Relaxed crystal structures

Sr2GaSnN (P21/m), relaxed in r2SCAN:
{"group": "P2_1/m", "cell": {"a": 7.097, "b": 4.252, "c": 9.006, "beta": 109.02}, "sites": [["Sr", "2e", 0.1929, 0.25, 0.3699], ["Sr", "2e", 0.1961, 0.25, 0.9677], ["Ga", "2e", 0.5484, 0.25, 0.762], ["Sn", "2e", 0.6793, 0.25, 0.2997], ["N", "2e", 0.8282, 0.25, 0.8336]]}

SrAu2Se2 (I41/amd), relaxed in r2SCAN:
{"group": "I4_1/amd", "origin": 2, "cell": {"a": 6.37, "c": 13.299}, "sites": [["Sr", "4a", 0, 0.75, 0.125], ["Au", "8d", 0, 0, 0.5], ["Se", "8e", 0, 0.25, 0.1117]]}

SrCaMgP2 (Cmc21), relaxed in r2SCAN:
{"group": "Cmc2_1", "cell": {"a": 4.223, "b": 15.661, "c": 7.63}, "sites": [["Ca", "4a", 0, 0.2025, 0], ["Sr", "4a", 0, 0.0465, 0.3479], ["Mg", "4a", 0, 0.4018, 0.2041], ["P", "4a", 0, 0.1804, 0.6268], ["P", "4a", 0, 0.4405, 0.5439]]}
